Relaxed point defects in MgZnSe2 (Pmn21)

Each is one defect in a periodic cell, named by the atoms that it adds and removes. Nearby atoms may have rearranged, and its site needn't be the most stable one. Unless it was free, the lattice is the bulk crystal's, which may come from another functional.

Mg in place of one Se atom (Mg13Se23Zn12, charge -4), loosely relaxed in r2SCAN+rVV10:
48
Lattice="0 8.203 -5.7825 0 8.203 5.7825 12.239 0 0" pbc="T T T"
Se 0.04 7.105 -4.39
Se 4.09 7.212 -4.383
Se 8.149 7.23 -4.383
Zn 10.958 10.554 -3.905
Zn 1.251 10.61 -3.816
Zn 6.1 11.422 -3.041
Mg 6.121 7.215 -2.86
Mg 10.238 7.293 -2.865
Mg 2.036 7.211 -2.823
Se 6.111 9.37 -1.504
Se 2.092 5.102 -1.411
Se 6.119 5.103 -1.402
Se 10.158 5.17 -1.443
Se 2.012 9.26 -1.364
Se 10.214 9.305 -1.346
Se 2.032 13.265 -1.334
Se 6.108 13.309 -1.332
Se 10.215 13.388 -1.287
Mg 0.019 1.12 -0.075
Mg 4.015 1.179 0.017
Zn 4.067 4.985 -0.009
Zn 8.19 5.028 -0.034
Mg 4.06 9.248 0.016
Mg 8.162 9.281 0.018
Zn 8.158 13.376 0.05
Mg 8.346 1.236 0.077
Zn 12.219 3.829 0.119
Mg 12.231 9.109 0.137
Zn 0.035 13.298 0.139
Zn 4.055 13.354 0.062
Se 4.158 7.076 1.373
Se 8.065 7.107 1.361
Se 12.232 6.912 1.474
Se 0.012 11.289 1.54
Se 4.102 11.352 1.508
Se 8.136 11.391 1.499
Se 3.983 3.155 1.58
Se 8.222 3.243 1.601
Mg 12.124 4.536 2.782
Mg 10.121 7.144 2.843
Mg 2.099 7.066 2.862
Zn 2.05 11.371 2.942
Zn 6.122 11.351 2.912
Zn 10.199 11.438 2.919
Mg 6.118 7.183 2.969
Se 2.119 9.219 4.123
Se 10.162 9.286 4.094
Se 6.173 9.346 4.346

Mg in place of one Se atom (Mg13Se23Zn12, charge +1, atomic moments summing to 0.4 μB), relaxed in r2SCAN+rVV10:
48
Lattice="0 8.203 -5.7825 0 8.203 5.7825 12.239 0 0" pbc="T T T"
Se 4.032 7.041 -4.492
Se 8.134 7.113 -4.484
Se 0.025 7.196 -4.462
Zn 1.954 10.777 -3.271
Mg 6.079 7.076 -2.972
Mg 10.196 7.148 -3.015
Mg 2.026 7.01 -2.913
Zn 6.072 11.247 -2.859
Zn 9.882 11.299 -2.866
Se 10.252 9.288 -1.581
Se 10.085 5.114 -1.461
Se 2.091 9.112 -1.475
Se 6.147 9.202 -1.546
Se 1.979 13.077 -1.521
Se 6.08 5.051 -1.396
Se 6.121 13.206 -1.405
Se 10.243 13.277 -1.399
Se 2.006 4.969 -1.341
Zn 12.11 5.149 -0.211
Mg 4.139 1.012 -0.08
Mg 8.191 1.075 -0.072
Zn 4.069 5.018 0.047
Zn 8.1 5.146 0.01
Mg 4.141 9.196 0.011
Mg 8.186 9.245 -0.047
Mg 0.041 9.271 -0.011
Zn 4.089 13.194 -0.026
Zn 8.102 13.238 0.041
Zn 0.072 13.308 0.062
Mg 0.207 1.492 0.403
Se 8.035 3.145 1.435
Se 0.021 7.037 1.443
Se 4.091 7.053 1.403
Se 8.245 7.145 1.404
Se 4.129 3.035 1.472
Se 0.001 11.331 1.515
Se 4.072 11.289 1.495
Se 8.184 11.294 1.5
Mg 0.019 4.442 2.475
Mg 6.162 7.076 2.856
Zn 2.046 11.248 2.898
Zn 6.122 11.306 2.884
Zn 10.204 11.3 2.919
Mg 2.117 7.137 2.996
Mg 10.214 7.3 3.021
Se 6.17 9.243 4.191
Se 2.005 9.289 4.328
Se 10.392 9.413 4.453

Mg in place of one Se atom (Mg13Se23Zn12, charge -1, atomic moments summing to 0.5 μB), relaxed in r2SCAN+rVV10:
48
Lattice="0 8.203 -5.7825 0 8.203 5.7825 12.239 0 0" pbc="T T T"
Se 4.015 7.119 -4.468
Se 8.116 7.192 -4.428
Se 12.219 7.31 -4.436
Zn 2 10.325 -3.485
Zn 10.283 11.296 -3.147
Mg 1.98 7.093 -2.885
Mg 6.057 7.136 -2.937
Mg 10.193 7.249 -2.938
Zn 6.161 11.303 -2.829
Se 10.071 5.163 -1.479
Se 6.15 9.246 -1.49
Se 10.227 9.341 -1.495
Se 2.01 5.056 -1.374
Se 6.071 5.104 -1.36
Se 1.932 13.241 -1.433
Se 10.178 13.285 -1.379
Se 2.128 9.111 -1.327
Se 6.119 13.246 -1.334
Mg 4.067 1.099 -0.073
Zn 12.037 4.759 -0.083
Mg 8.152 1.146 -0.04
Zn 4.015 5.031 0.048
Zn 8.127 5.147 0.027
Mg 8.201 9.273 0.005
Zn 4.029 13.25 -0.028
Mg 0.008 9.233 0.058
Mg 4.172 9.201 0.104
Zn 8.177 13.315 0.056
Zn 12.192 13.433 0.064
Mg 0.071 1.777 0.47
Se 12.227 7.002 1.434
Se 8.221 7.163 1.447
Se 4.208 3.083 1.53
Se 8.111 3.186 1.498
Se 4.074 7.053 1.478
Se 4.068 11.344 1.514
Se 8.152 11.345 1.524
Se 12.22 11.394 1.499
Mg 0.385 4.197 2.387
Mg 6.153 7.087 2.908
Zn 2.016 11.335 2.908
Zn 10.194 11.343 2.918
Zn 6.111 11.367 2.908
Mg 2.013 7.232 3.001
Mg 10.252 7.261 3.046
Se 6.123 9.285 4.211
Se 1.934 9.377 4.339
Se 10.329 9.434 4.439

Mg in place of one Se atom (Mg13Se23Zn12, charge -3, atomic moments summing to 0.5 μB), relaxed in r2SCAN+rVV10:
48
Lattice="0 8.203 -5.7825 0 8.203 5.7825 12.239 0 0" pbc="T T T"
Se 4.065 7.177 -4.369
Se 8.178 7.194 -4.372
Se 0.027 7.073 -4.342
Zn 1.359 10.614 -3.897
Zn 10.873 10.586 -3.945
Zn 6.113 11.397 -2.986
Mg 6.123 7.198 -2.877
Mg 2.025 7.153 -2.78
Mg 10.24 7.203 -2.812
Se 2 9.304 -1.455
Se 6.118 9.35 -1.506
Se 10.248 9.338 -1.456
Se 6.115 5.093 -1.405
Se 10.216 5.085 -1.363
Se 2.017 5.036 -1.342
Se 2.014 13.298 -1.345
Se 6.114 13.326 -1.349
Se 10.228 13.362 -1.319
Mg -0.001 1.062 0.005
Mg 4.025 1.158 0.031
Zn 4.062 4.98 0
Zn 8.177 5.016 -0.021
Mg 4.04 9.276 -0.026
Mg 8.203 9.302 -0.035
Zn 4.069 13.343 0.046
Zn 8.157 13.36 0.041
Mg 8.283 1.2 0.059
Mg 0.001 9.139 0.085
Zn 0.019 13.3 0.139
Zn 12.205 4.049 0.275
Se 4.128 7.1 1.34
Se 8.104 7.127 1.326
Se 12.236 6.975 1.471
Se 0.006 11.286 1.525
Se 4.09 11.357 1.502
Se 8.145 11.38 1.494
Se 4.026 3.15 1.583
Se 8.202 3.214 1.59
Mg 12.191 4.591 2.834
Mg 2.101 7.131 2.872
Mg 6.122 7.182 2.905
Mg 10.128 7.166 2.859
Zn 6.121 11.341 2.908
Zn 2.045 11.362 2.92
Zn 10.196 11.414 2.902
Se 10.182 9.3 4.148
Se 2.074 9.26 4.182
Se 6.149 9.321 4.32

Zn in place of one Se atom (Mg12Se23Zn13, charge +4), relaxed in r2SCAN+rVV10:
48
Lattice="0 8.203 -5.7825 0 8.203 5.7825 12.239 0 0" pbc="T T T"
Se 4.116 7.114 -4.454
Se 8.13 7.111 -4.458
Se 0.001 7.085 -4.321
Mg 2.135 7.084 -2.936
Mg 6.124 7.108 -2.886
Mg 10.105 7.07 -2.935
Zn 6.12 11.257 -2.936
Zn 2.605 11.228 -2.558
Zn 9.634 11.212 -2.558
Se 6.117 9.274 -1.576
Se 2.026 9.212 -1.505
Se 10.206 9.195 -1.501
Se 6.12 13.225 -1.47
Se 2.106 5.043 -1.383
Se 6.122 5.017 -1.424
Se 10.134 5.031 -1.38
Se 2.007 13.275 -1.394
Se 10.239 13.259 -1.4
Zn -0.001 5.462 -0.456
Mg 12.233 0.679 -0.252
Mg 4.134 1.043 -0.03
Mg 8.1 1.039 -0.036
Zn 4.154 5.089 -0.002
Zn 8.085 5.085 0.002
Mg 4.134 9.241 -0.027
Mg 8.098 9.237 -0.023
Mg 12.235 9.38 -0.027
Zn 0.004 13.228 0.244
Zn 4.375 13.259 0.18
Zn 7.865 13.259 0.177
Se 4.151 7.1 1.307
Se 8.087 7.096 1.309
Se 4.114 3.127 1.448
Se 8.124 3.119 1.446
Se -0.001 7.022 1.439
Se 4.068 11.296 1.49
Se 8.166 11.295 1.489
Se 0 11.283 1.6
Mg 6.119 7.148 2.885
Mg 9.976 7.244 2.861
Mg 2.26 7.261 2.859
Zn 2.075 11.331 2.896
Zn 6.118 11.29 2.877
Zn 10.161 11.324 2.891
Zn 0.004 5.31 3.128
Se 6.115 9.282 4.219
Se 2.069 9.323 4.282
Se 10.162 9.314 4.274

Zn in place of one Se atom (Mg12Se23Zn13, charge -2), relaxed in r2SCAN+rVV10:
48
Lattice="0 8.203 -5.7825 0 8.203 5.7825 12.239 0 0" pbc="T T T"
Se 0.021 7.328 -4.458
Se 4.07 7.153 -4.448
Se 8.073 7.292 -4.347
Zn 1.769 10.601 -3.296
Mg 10.209 7.326 -2.957
Mg 2.024 7.179 -2.921
Zn 6.126 11.377 -2.899
Mg 6.047 7.179 -2.84
Zn 10.291 11.469 -2.614
Se 2.141 5.091 -1.491
Se 10.092 5.227 -1.539
Se 6.106 9.324 -1.47
Se 10.165 9.315 -1.359
Se 1.964 13.109 -1.437
Se 6.136 5.112 -1.317
Se 2.075 9.14 -1.316
Se 6.093 13.28 -1.305
Se 10.1 13.437 -1.137
Zn 12.196 4.667 -0.302
Mg 4.109 1.119 -0.028
Mg 8.231 1.224 0.026
Zn 4.068 5.031 0.046
Zn 3.952 13.298 -0.049
Mg 0.311 1.556 0.094
Zn 8.224 5.121 0.062
Mg 4.123 9.238 0.106
Mg 12.227 9.192 0.134
Mg 8.118 9.274 0.074
Zn 0.037 13.41 0.05
Zn 8.076 13.403 0.169
Se 12.208 6.944 1.362
Se 4.111 7.063 1.45
Se 8.191 7.148 1.478
Se 4.124 11.373 1.506
Se 12.234 11.391 1.526
Se 4.095 3.108 1.556
Se 8.193 3.227 1.614
Se 8.134 11.37 1.553
Zn 12.039 3.515 1.709
Mg 1.982 6.998 2.894
Zn 2.07 11.322 2.861
Zn 6.119 11.387 2.948
Zn 10.196 11.376 2.935
Mg 6.141 7.123 2.964
Mg 10.28 7.183 2.992
Se 2.132 9.244 4.152
Se 6.188 9.327 4.276
Se 10.338 9.395 4.372

Zn in place of one Se atom (Mg12Se23Zn13, charge -4), loosely relaxed in r2SCAN+rVV10:
48
Lattice="0 8.203 -5.7825 0 8.203 5.7825 12.239 0 0" pbc="T T T"
Se 0.061 7.162 -4.5
Se 4.117 7.219 -4.391
Se 8.125 7.246 -4.386
Zn 10.503 10.408 -3.536
Zn 1.583 10.806 -3.346
Mg 10.273 7.328 -2.989
Mg 2.018 7.227 -2.923
Mg 6.123 7.203 -2.852
Zn 6.076 11.421 -2.922
Se 10.086 5.192 -1.575
Se 2.161 5.131 -1.492
Se 6.111 9.343 -1.468
Se 6.124 5.12 -1.354
Se 2.045 9.218 -1.355
Se 2.082 13.148 -1.372
Se 10.198 9.22 -1.285
Se 10.187 13.209 -1.346
Se 6.122 13.296 -1.289
Zn 12.208 4.202 -0.433
Mg 4.06 1.158 -0.019
Mg 8.325 1.212 0.036
Zn 4.065 5.041 0.041
Zn 8.221 5.086 0.005
Zn 0.016 13.309 -0.027
Zn 4.01 13.351 0.041
Zn 8.25 13.389 0.037
Mg 4.084 9.248 0.072
Mg 8.134 9.27 0.085
Mg 0.022 9.163 0.189
Mg 0.016 1.561 0.309
Se 0.029 6.953 1.417
Se 4.112 7.091 1.447
Se 8.146 7.108 1.44
Se 0.024 11.358 1.537
Se 4.113 11.352 1.535
Se 8.12 11.385 1.518
Se 4.043 3.142 1.56
Se 8.108 3.228 1.568
Zn 11.966 4.055 1.939
Mg 10.265 7.053 2.94
Zn 2.058 11.297 2.945
Zn 10.191 11.328 2.905
Zn 6.127 11.369 2.938
Mg 2.003 7.041 2.964
Mg 6.136 7.135 2.974
Se 10.261 9.269 4.198
Se 2.03 9.245 4.266
Se 6.182 9.331 4.31

Zn in place of one Se atom (Mg12Se23Zn13, charge +3, atomic moments summing to 0.5 μB), relaxed in r2SCAN+rVV10:
48
Lattice="0 8.203 -5.7825 0 8.203 5.7825 12.239 0 0" pbc="T T T"
Se 4.089 7.102 -4.442
Se 8.151 7.102 -4.441
Se 0 7.083 -4.331
Mg 2.104 7.088 -2.903
Mg 6.12 7.109 -2.901
Mg 10.136 7.084 -2.903
Zn 6.12 11.285 -2.898
Zn 2.446 11.278 -2.63
Zn 9.796 11.277 -2.632
Se 6.117 9.274 -1.563
Se 2.01 9.242 -1.513
Se 10.221 9.238 -1.513
Se 6.119 5.038 -1.406
Se 6.12 13.25 -1.44
Se 1.973 13.306 -1.393
Se 10.264 13.303 -1.39
Se 2.083 5.043 -1.344
Se 10.157 5.04 -1.344
Zn 0 5.379 -0.272
Mg 12.236 0.727 -0.219
Mg 8.111 1.048 -0.009
Mg 4.126 1.05 -0.007
Zn 4.144 5.097 0.02
Zn 8.094 5.095 0.018
Mg 4.112 9.269 -0.028
Mg 8.121 9.267 -0.026
Mg 12.234 9.311 0.013
Zn 4.242 13.262 0.092
Zn 7.998 13.263 0.092
Zn 0.001 13.241 0.165
Se 4.116 7.126 1.33
Se 8.126 7.122 1.33
Se 4.106 3.136 1.479
Se 8.134 3.133 1.477
Se 0.002 7.057 1.488
Se 4.067 11.322 1.5
Se 8.168 11.322 1.5
Se -0.001 11.302 1.571
Zn 0.001 4.712 2.716
Mg 2.189 7.232 2.89
Mg 6.121 7.153 2.872
Mg 10.052 7.226 2.889
Zn 6.118 11.308 2.888
Zn 10.179 11.35 2.894
Zn 2.057 11.352 2.895
Se 6.118 9.286 4.236
Se 2.072 9.339 4.286
Se 10.163 9.335 4.282

Zn in place of one Se atom (Mg12Se23Zn13, charge -3, atomic moments summing to 0.4 μB), loosely relaxed in r2SCAN+rVV10:
48
Lattice="0 8.203 -5.7825 0 8.203 5.7825 12.239 0 0" pbc="T T T"
Se 0.008 7.261 -4.493
Se 8.15 7.184 -4.427
Se 4.156 7.253 -4.364
Zn 10.412 10.691 -3.332
Mg 10.24 7.229 -2.959
Mg 2.02 7.279 -2.961
Zn 6.106 11.368 -2.9
Mg 6.171 7.171 -2.845
Zn 1.946 11.328 -2.797
Se 10.072 5.115 -1.556
Se 2.138 5.17 -1.552
Se 6.126 9.31 -1.467
Se 6.101 5.083 -1.355
Se 2.068 9.266 -1.371
Se 10.241 13.118 -1.412
Se 10.166 9.169 -1.336
Se 6.148 13.263 -1.299
Se 2.145 13.316 -1.219
Zn 12.22 4.497 -0.375
Mg 8.179 1.129 -0.036
Mg 4.006 1.161 -0.021
Zn 8.179 5.047 0.007
Zn 4.014 5.061 0.024
Zn 8.291 13.327 -0.015
Zn 12.223 13.354 0.018
Mg 0.005 9.176 0.137
Mg 4.102 9.231 0.068
Mg 8.131 9.22 0.09
Zn 4.13 13.37 0.131
Mg 12.053 1.551 0.168
Se 0.022 6.939 1.336
Se 4.072 7.085 1.445
Se 8.138 7.056 1.442
Se 8.096 3.136 1.519
Se 4.105 11.336 1.531
Se 0.003 11.36 1.522
Se 8.115 11.351 1.495
Se 4.078 3.158 1.564
Zn 0.097 3.574 1.731
Mg 10.281 6.989 2.891
Mg 1.959 7.091 2.937
Zn 2.043 11.315 2.923
Zn 6.121 11.347 2.918
Zn 10.17 11.292 2.868
Mg 6.106 7.089 2.951
Se 10.172 9.229 4.177
Se 1.947 9.294 4.29
Se 6.085 9.293 4.264

One interstitial Zn atom (Mg24Se48Zn25, charge +2), relaxed in r2SCAN+rVV10:
97
Lattice="0 8.203 -11.565 0 -8.203 -11.565 -12.239 8.203 0" pbc="T T T"
Se -4.078 3.15 -21.611
Zn -6.139 3.143 -20.265
Zn -2.017 3.139 -20.263
Mg -10.189 7.147 -20.244
Se -1.993 1.095 -18.911
Se -10.177 9.301 -18.874
Se -10.202 5.082 -18.728
Se -6.154 5.061 -18.73
Mg -4.079 1.148 -17.544
Zn -4.087 5.25 -17.489
Mg -12.215 9.29 -17.374
Mg -8.155 9.303 -17.351
Zn -12.214 5.083 -17.317
Zn -8.189 5.118 -17.319
Se -12.204 7.143 -15.991
Se -8.154 7.149 -15.978
Se -4.08 7.127 -15.965
Se -4.08 -0.956 -15.93
Se -0.002 -5.047 -15.825
Se -8.195 3.154 -15.85
Se -4.081 3.16 -15.826
Se -12.201 11.355 -15.849
Mg -6.224 -1.17 -14.456
Mg -1.935 -1.17 -14.456
Zn -4.083 1.075 -14.514
Mg -10.18 7.146 -14.459
Mg -6.13 7.156 -14.461
Mg -2.028 7.153 -14.462
Zn -10.221 3.155 -14.427
Zn -6.244 3.27 -14.44
Zn -1.916 3.267 -14.443
Zn -10.175 11.355 -14.425
Se -10.172 1.104 -13.093
Se -6.085 1.093 -13.084
Se -2.077 1.093 -13.086
Se -10.226 9.305 -13.092
Se -6.12 9.298 -13.085
Se -2.036 -3.151 -12.908
Se -10.2 5.087 -12.94
Se -6.126 5.109 -12.91
Se -2.033 5.106 -12.913
Se -10.2 13.29 -12.941
Mg -12.225 1.094 -11.585
Mg -8.17 9.297 -11.586
Mg -4.079 9.296 -11.578
Zn -4.078 -3.121 -11.53
Mg -8.233 1.1 -11.488
Zn -12.22 5.087 -11.54
Zn -8.188 5.109 -11.534
Zn -4.078 5.101 -11.537
Mg -12.167 9.303 -11.488
Zn -12.212 13.312 -11.533
Zn -8.181 13.289 -11.54
Mg -4.08 1.09 -11.386
Se -8.141 -1.069 -10.194
Se -0.018 -1.068 -10.193
Se -8.18 7.149 -10.203
Se -4.079 7.142 -10.203
Se -12.216 15.352 -10.202
Se -4.079 -1.098 -10.149
Se -12.215 3.154 -10.057
Se -8.182 11.356 -10.058
Se -8.137 3.177 -10.033
Se -4.081 3.198 -10.003
Se -0.022 3.177 -10.032
Mg -10.208 7.146 -8.68
Mg -6.13 7.145 -8.718
Mg -2.027 7.143 -8.718
Mg -2.028 -1.054 -8.648
Mg -6.13 -1.049 -8.65
Zn -10.192 3.14 -8.649
Zn -2.039 3.147 -8.613
Zn -6.122 3.155 -8.611
Zn -10.204 11.344 -8.649
Se -6.106 1.109 -7.283
Se -2.05 1.104 -7.282
Se -10.219 9.301 -7.312
Se -6.164 9.301 -7.347
Se -2.012 -3.146 -7.161
Se -10.198 5.082 -7.163
Se -6.136 5.117 -7.137
Se -2.026 5.112 -7.14
Zn -4.081 4.956 -5.863
Mg -4.079 1.105 -5.757
Mg -0.001 1.098 -5.786
Zn -12.213 5.114 -5.754
Zn -8.19 5.087 -5.751
Mg -8.181 9.292 -5.811
Se -0.004 -1.056 -4.413
Se -8.193 7.147 -4.426
Se -8.157 3.158 -4.26
Se -4.078 3.182 -4.228
Zn -6.139 3.132 -2.859
Zn -2.016 3.129 -2.856
Mg -10.217 7.146 -2.894
Se -2.036 1.092 -1.519
Se -6.122 5.052 -1.341
